Relaxed surfaces of Dy2WO6 (C2/c)

Miller indices refer to the conventional cell with roughly a = 16.3 Å, b = 11.1 Å, c = 5.4 Å, beta = 108.0°. A slab's termination, or an adsorbate's site, needn't be the most stable one. Unless it was free, the lattice is the bulk crystal's, which may come from another functional.

A (42-1) slab (32 Dy, 96 O and 16 W atoms), relaxed in r2SCAN:
144
Lattice="9.7987 0 0 -3.5047 14.9342 0 0 0 28.4656" pbc="T T F"
O 5.745 5.173 7.809
O -0.129 9.79 8.272
O 7.64 2.858 8.62
O 3.223 4.889 8.709
O 1.697 12.121 8.687
O 2.938 7.625 8.788
O 6.577 7.519 8.913
O 5.46 10.782 8.921
O 4.47 14.919 8.947
O -1.509 13.388 8.974
O 5.353 1.194 9.104
O 0.597 6.168 9.091
W 6.066 5.631 9.416
W 1.065 10.476 9.435
W 7.11 1.451 9.546
Dy -1.09 7.756 9.543
Dy 4.805 8.784 9.527
W 2.355 6.165 9.605
Dy 3.952 12.235 9.621
Dy 0.454 14.016 9.642
O 2.885 10.168 9.749
Dy -2.397 11.547 9.651
Dy 3.561 2.897 9.845
Dy -0.369 3.963 9.801
O 7.89 5.537 9.765
Dy -2.963 14.916 9.814
O 2.609 0.903 10.072
O 9.229 1.869 10.382
O 5.499 4.074 10.356
O 4.763 6.603 10.437
O 5.901 13.008 10.356
O 1.693 4.077 10.486
O 0.654 8.923 10.535
O 0.064 11.561 10.512
O 7.304 9.324 10.726
O 2.628 13.916 10.748
O 6.836 1.754 11.365
O 2.329 6.561 11.435
O -0.987 7.148 11.759
O 4.728 9.17 11.773
O -2.114 11.607 11.865
O 4.117 11.738 11.908
O 0.39 13.997 11.863
O 3.573 2.682 11.979
O -0.705 4.206 12.016
O -2.892 14.913 12.027
O 6.667 5.491 12.487
W 7.285 9.667 12.529
O 1.84 10.366 12.488
W 2.431 14.336 12.524
Dy 2.611 0.806 12.57
Dy 8.941 1.662 12.612
Dy 1.033 8.098 12.621
Dy 6.068 12.963 12.6
Dy 5.52 3.393 12.662
Dy 0 11.919 12.716
Dy 1.96 4.301 12.756
W 8.446 5.727 12.81
Dy 4.709 6.928 12.788
W 3.595 10.247 12.834
O 4.207 14.526 12.853
O -0.789 9.652 12.996
O 3.992 4.96 13.318
O 5.203 0.846 13.363
O 1.07 2.341 13.367
O 6.699 8.16 13.35
O 0.551 6.002 13.483
O 2.045 12.898 13.533
O 3.112 8.401 13.552
O 6.201 10.75 13.592
O 7.56 3.132 13.865
O -1.397 13.323 13.921
O 3.79 10.794 14.545
O 8.136 6.051 14.601
O 2.786 0.782 14.913
O 0.348 11.219 14.933
O 5.99 13.368 14.874
O 5.347 3.181 14.982
O 8.998 1.024 15.115
O 1.905 4.224 15.148
O 4.828 6.842 15.099
O 0.695 8.337 15.102
O 3.182 14.465 15.469
O -1.814 9.591 15.612
W -1.202 13.871 15.632
Dy 1.188 2.255 15.677
W 7.25 3.456 15.656
Dy 3.938 4.882 15.71
Dy 2.393 12.199 15.75
Dy 4.865 1.085 15.845
Dy 0.378 5.791 15.804
Dy 6.756 7.521 15.853
Dy 3.286 8.377 15.895
W -0.037 9.781 15.942
Dy 6.124 11.155 15.866
W 4.907 14.451 15.936
O -0.769 3.692 15.978
O 0.553 13.752 15.978
O 6.603 4.978 16.449
O 5.285 9.204 16.439
O 2.325 6.501 16.486
O 2.003 10.12 16.603
O -1.724 12.38 16.558
O 4.507 12.51 16.6
O 1.17 0.013 16.693
O 6.885 2.035 16.706
O 3.568 2.623 17.03
O -0.939 7.429 17.101
O -0.235 10.201 17.718
O 4.887 14.793 17.74
O 5.244 0.26 17.931
O 1.135 2.581 18.029
O 4.205 5.107 17.98
O 2.329 12.557 17.953
O 0.399 5.109 18.11
O 6.467 7.314 18.083
O 6.291 11.11 18.11
O 3.289 8.281 18.394
Dy 2.336 6.286 18.62
O 7.806 3.646 18.701
Dy 6.267 5.22 18.664
Dy 5.357 9.201 18.652
O -0.492 13.95 18.716
Dy 1.939 10.102 18.824
Dy -1.559 11.883 18.845
Dy 4.79 12.57 18.815
Dy 1.093 0.399 18.939
Dy 6.988 1.428 18.923
W 3.543 3.018 18.861
W -1.212 7.732 18.92
W -0.168 3.553 19.05
W 1.328 13.642 19.031
O 5.301 3.015 19.374
O 0.545 7.989 19.361
O -2.077 9.199 19.519
O 3.902 10.729 19.492
O -3.067 13.336 19.544
O 9.119 1.664 19.553
O 2.96 1.558 19.677
O 2.675 4.294 19.756
O 8.056 6.325 19.845
O 0.697 11.997 19.779
O 2.522 14.327 20.194
O 0.152 4.01 20.657

A (42-1) slab (32 Dy, 96 O and 16 W atoms), relaxed in r2SCAN:
144
Lattice="9.7987 0 0 -3.5047 14.9342 0 0 0 27.0664" pbc="T T F"
O 7.199 9.536 7.111
O 1.249 13.904 7.592
O 6.536 1.311 7.838
O 0.498 0.081 8.143
O -1.069 7.054 8.083
O 4.442 11.786 8.081
O 3.339 2.707 8.2
O -0.672 4.132 8.209
O 2.475 6.506 8.176
O 4.76 9.121 8.155
O 2.024 10.436 8.281
O 6.559 5.248 8.421
W 2.454 14.711 8.682
W 7.475 9.467 8.796
Dy 2.427 0.9 8.866
Dy 8.854 1.642 8.895
W 8.289 5.547 8.932
O -0.524 9.749 8.923
W 3.735 10.354 8.915
Dy 0.546 11.999 8.874
Dy 6.047 13.135 8.875
Dy 5.289 3.259 8.98
Dy 1.961 4.404 9.038
Dy 1.072 7.869 8.986
Dy 4.445 6.979 9.091
O 4.263 14.438 9.101
O 6.815 11.007 9.521
O 0.966 2.357 9.597
O 4.009 4.882 9.655
O 6.729 8.057 9.699
O 4.951 0.804 9.779
O 2.137 13.073 9.815
O -1.155 13.4 9.819
O 0.382 5.953 9.872
O 3.01 8.585 9.913
O 7.433 3.017 10.078
O 4.061 10.952 10.648
O 7.816 5.605 10.788
O 0.489 11.25 10.981
O 6.215 13.403 11.049
O 2.687 0.799 11.059
O 9.043 0.982 11.177
O 5.251 3.166 11.231
O 4.719 6.815 11.317
O 1.899 4.189 11.356
O 0.692 8.312 11.389
O -1.722 9.581 11.705
W -1.212 13.808 11.668
W 7.237 3.602 11.829
O 3.269 14.572 11.82
Dy 1.135 2.223 11.879
Dy 3.91 4.88 11.936
Dy 2.479 12.271 11.916
Dy 4.871 1.1 12.027
Dy 6.707 7.403 12.002
Dy 6.131 11.065 12.018
Dy 0.39 5.757 12.052
W 0.043 9.861 12.061
O 0.523 13.788 12.118
O -0.783 3.704 12.22
Dy 3.251 8.371 12.152
W 5.031 14.461 12.158
O -1.665 12.269 12.518
O 5.334 9.109 12.567
O 2.023 10.201 12.733
O 6.406 4.944 12.808
O 2.319 6.445 12.805
O 4.597 12.621 12.777
O -2.247 14.846 12.848
O 6.912 2.153 12.874
O 3.387 2.439 13.191
O -1.01 7.255 13.217
O -0.214 10.202 13.849
O 8.692 0.084 13.876
O 5.167 0.37 14.192
O 1.022 2.612 14.218
O 3.977 4.836 14.289
O 6.551 7.257 14.334
O 6.255 11.012 14.262
O 2.168 12.513 14.258
O 0.44 5.188 14.548
O 3.24 8.348 14.5
O -0.442 13.753 14.846
W 3.543 2.996 14.909
O 8.05 3.67 14.948
Dy 5.323 9.086 14.915
Dy 7.207 1.424 15.039
Dy 2.443 6.392 15.048
W -1.268 7.597 15.006
Dy -1.615 11.701 15.014
Dy 1.867 10.054 15.064
Dy 4.664 12.577 15.131
Dy 1.145 0.3 15.187
O 5.305 2.885 15.247
Dy 6.094 5.186 15.151
W 1.337 13.855 15.238
W -0.012 3.649 15.398
O 0.497 7.877 15.361
O -1.917 9.145 15.677
O 3.855 10.642 15.75
O 6.674 13.269 15.71
O 3.323 14.291 15.836
O 3.035 1.541 15.89
O 9.391 1.724 16.008
O 2.359 4.054 16.017
O 8.085 6.207 16.086
O 0.758 11.853 16.278
O 4.513 6.506 16.418
O 1.141 14.44 16.988
O -0.07 4.057 17.247
O 5.564 8.872 17.153
O -1.607 11.504 17.194
O 7.127 1.719 17.287
O 6.437 4.384 17.251
O 1.845 9.4 17.367
O 4.565 12.575 17.411
O 1.314 0.166 17.47
O 1.759 6.451 17.545
O 4.311 3.019 17.966
Dy 4.129 10.479 17.975
Dy 6.613 13.054 18.028
O -0.7 7.708 18.143
Dy 7.502 9.588 18.081
W 0.284 11.911 18.134
Dy 3.285 14.198 18.087
Dy 3.225 0.881 18.171
Dy -0.147 1.623 18.2
Dy 2.526 4.322 18.192
Dy 8.028 5.458 18.192
W 4.839 7.103 18.152
W 1.099 7.99 18.271
W 6.119 2.746 18.384
O 2.015 12.21 18.645
O 6.55 7.021 18.786
O 1.781 2.442 18.924
O 3.813 8.336 18.912
O 6.099 10.951 18.89
O -0.552 13.325 18.858
O 5.235 14.75 18.866
O 4.132 5.672 18.985
O -0.155 10.404 18.983
O 5.543 1.212 19.228
O 7.325 3.553 19.474
O 1.375 7.922 19.955

A (221) slab (32 Dy, 96 O and 16 W atoms), relaxed in r2SCAN:
144
Lattice="9.9166 0 0 2.9939 15.045 0 0 0 28.123" pbc="T T F"
O 9.057 11.688 7.633
O 4.448 6.695 8.052
O 7.031 8.602 8.412
O 4.028 14.845 8.49
O 9.841 8.843 8.646
O 7.905 2.231 8.688
O 2.256 3.642 8.731
O 3.344 11.084 8.923
O 8.884 6.165 8.953
O 10.57 13.596 8.973
O 4.523 1.42 9.057
O 5.065 4.023 9.122
Dy 10.085 1.681 9.227
W 8.427 7.95 9.239
W 9.194 12.217 9.247
Dy 6.027 14.661 9.44
Dy 5.472 10.717 9.489
Dy 2.821 13.231 9.459
O 8.135 13.77 9.48
W 3.714 2.973 9.6
Dy 1.954 9.611 9.577
Dy 6.821 0.545 9.66
Dy 7.416 4.105 9.664
Dy 10.961 5.371 9.71
W 4.66 6.859 9.746
O 4.29 8.648 9.912
O 7.801 11.158 10.031
O 6.383 6.269 10.066
O 5.086 12.827 10.118
O 9.659 3.731 10.213
O 10.595 11.27 10.154
O 2.26 1.475 10.326
O 3.172 5.917 10.308
O 8.939 0.416 10.451
O 10.774 7.471 10.709
O 8.106 8.319 10.98
O 6.404 2.59 11.098
O 3.631 3.375 11.377
O 5.511 10.587 11.566
O 2.216 9.493 11.733
O 2.627 13.079 11.654
O 6.745 14.58 11.767
O 8.052 4.662 11.866
O 1.159 4.982 11.938
O 9.543 14.898 11.9
O 4.815 6.997 12.033
Dy 7.704 10.416 12.243
O 9.192 12.312 12.228
O 10.337 2.204 12.318
W 9.679 3.892 12.339
W 10.742 7.999 12.443
Dy 4.811 12.666 12.352
Dy 2.627 1.512 12.511
Dy 6.984 6.764 12.483
Dy 9.031 0.079 12.573
Dy 3.47 5.366 12.627
Dy 11.375 11.479 12.626
W 8.228 13.835 12.58
Dy 4.28 9.111 12.668
O 9.875 9.576 12.812
W 6.243 2.869 12.9
O 5.662 4.584 12.988
O 9.443 6.96 13.132
O 4.291 14.788 13.149
O 7.957 2.202 13.191
O 6.915 12.352 13.221
O 4.867 1.771 13.254
O 2.298 7.322 13.271
O 6.551 8.822 13.27
O 3.554 11.26 13.477
O 2.421 3.467 13.82
O 11.046 13.518 14.022
O 9.529 4.258 14.101
O 8.236 14.309 14.303
O 7.104 6.515 14.646
O 9.623 0.529 14.933
O 2.796 0.96 14.869
O 3.743 5.424 14.902
O 4.107 8.954 14.853
O 8.36 10.453 14.852
O 6.367 2.988 14.974
O 11.132 10.816 14.991
O 4.995 13.191 15.135
W 4.414 14.907 15.223
O 10.7 8.2 15.311
Dy 8.55 2.651 15.55
W 2.43 3.941 15.543
Dy 9.2 6.297 15.498
Dy 6.377 8.665 15.455
Dy 7.188 12.41 15.496
Dy 5.037 1.219 15.612
Dy 3.674 11.012 15.64
W 9.832 9.777 15.68
O 7.244 0.527 15.805
Dy 5.847 5.11 15.771
W 10.895 13.883 15.785
O 1.466 5.463 15.895
Dy 2.954 7.36 15.881
O 5.843 10.779 16.09
O 1.115 2.878 16.223
O 9.499 12.794 16.185
O 12.522 13.114 16.257
O 3.913 3.196 16.356
O 8.442 8.283 16.39
O 8.031 4.697 16.469
O 5.147 7.189 16.557
O 7.027 14.401 16.746
O 1.26 0.141 17.025
O 2.552 9.457 17.143
O 9.801 10.305 17.414
O 8.642 2.315 17.672
O 5.404 1.256 17.797
O 7.486 11.859 17.815
O 10.916 14.045 17.91
O 5.572 4.949 18.005
O 9.98 6.506 17.969
O 2.857 6.618 18.092
O 4.275 11.507 18.057
O 6.368 9.127 18.211
W 5.998 10.917 18.377
Dy 9.613 12.405 18.413
Dy 0.843 2.186 18.463
Dy 8.704 8.165 18.546
Dy 3.242 13.671 18.459
W 6.944 14.803 18.523
O 2.523 4.006 18.643
Dy 5.186 7.059 18.634
Dy 4.631 3.115 18.683
Dy 7.837 4.545 18.664
Dy 7.496 1.05 18.896
W 1.463 5.559 18.876
W 2.231 9.826 18.884
O 5.593 13.753 19.001
O 3.14 1.311 19.066
O 10.005 4.18 19.15
O 7.314 6.692 19.2
O 11.691 11.611 19.17
O 9.675 0.5 19.435
O 8.402 14.134 19.392
O 10.734 8.933 19.477
O 6.629 2.931 19.633
O 3.627 9.173 19.711
O 6.209 11.081 20.071
O 1.601 6.088 20.491

A (001) slab (24 Dy, 72 O and 12 W atoms), relaxed in r2SCAN:
108
Lattice="9.9166 0 0 -3.8094 9.1558 0 0 0 31.4498" pbc="T T F"
O 6.598 1.747 7.821
O 3.95 0.697 7.882
Dy 8.826 2.101 8.406
O 1.161 2.468 8.608
O 9.473 0.174 8.785
W 5.301 1.106 8.915
O 2.684 4.675 9.137
Dy 1.863 0.346 9.515
O 2.376 8.747 9.521
O 4.993 2.735 9.805
O -0.55 3.829 9.761
Dy 4.866 4.899 9.78
W 1.372 3.765 9.995
O -1.271 7.486 10.037
O 7.765 1.874 10.335
O 7.029 4.728 10.327
O 3.977 0.554 10.503
Dy 4.545 8.788 10.621
Dy 0.755 7.566 10.886
O 5.198 6.659 11.036
O 2.055 2.511 11.113
O 1.071 5.178 11.196
O -3.214 9.124 11.239
W 7.856 3.448 11.36
O 3.963 4.493 11.721
Dy -2.486 6.946 11.791
O 2.99 7.399 11.942
Dy 4.215 2.127 12.014
O 6.417 2.869 12.343
O -0.503 2.98 12.258
W 3.914 6.025 12.724
O -0.311 7.069 12.665
O 5.311 0.208 12.84
O 8.15 0.499 12.758
O -1.98 4.898 12.786
Dy 0.619 1.129 13.087
Dy 0.232 4.949 13.393
O 2.836 1.26 13.628
O 5.467 5.917 13.672
O -2.659 8.161 13.692
O 2.586 5.488 13.806
W 6.773 0.131 13.89
O 4.354 3.273 14.149
O 1.269 3.022 14.435
Dy 6.594 3.974 14.434
O 3.888 7.752 14.494
Dy -0.446 8.318 14.466
O 6.765 1.64 14.867
W 2.961 2.693 15.126
O 9.505 0.889 15.179
O 0.292 6.207 15.198
O -1.155 3.662 15.255
O 1.699 8.615 15.38
Dy 6.13 7.626 15.457
Dy 2.395 6.532 15.993
O 6.826 5.543 16.07
O 3.572 1.341 16.195
W -0.544 2.309 16.324
O 2.829 4.114 16.27
O -1.684 7.951 16.252
O 5.568 3.362 16.583
Dy 5.74 1.028 17.016
O 1.148 1.98 17.015
Dy -0.946 5.841 16.983
O 4.637 6.406 16.956
O 7.98 1.73 17.301
W 5.56 4.871 17.56
O 5.939 8.671 17.643
O -0.418 3.743 17.821
O 1.267 5.997 17.758
O 3.057 8.242 17.777
Dy 2.186 0.054 18.057
Dy 1.798 3.873 18.362
O 7.023 4.795 18.61
O 4.397 0.105 18.664
O 4.183 4.504 18.692
W 4.611 8.133 18.726
O -1.082 7.089 18.785
O 5.917 2.133 19.107
O 2.92 2.023 19.192
Dy 8.119 2.876 19.436
O 5.534 6.759 19.508
O 8.371 0.51 19.728
Dy 1.094 7.212 19.659
W 4.478 1.555 20.09
O 1.822 5.034 20.211
O 0.362 2.492 20.337
O -2.464 8.98 20.254
O 3.326 7.499 20.414
Dy -2.147 6.592 20.563
Dy 3.979 5.37 20.829
O -1.56 4.448 20.947
O 5.305 0.275 21.122
O 4.569 3.128 21.115
O -0.121 6.672 21.413
W 1.045 1.237 21.455
O 7.341 2.267 21.645
Dy 7.468 0.104 21.669
O 2.967 1.174 21.689
Dy 0.554 4.657 21.935
O 6.148 5.411 21.929
O 9.65 0.328 22.313
W 7.033 3.897 22.535
O 2.861 4.829 22.664
O 1.256 2.534 22.842
Dy 3.507 2.902 23.043
O 5.736 3.256 23.628
O -1.533 4.305 23.567
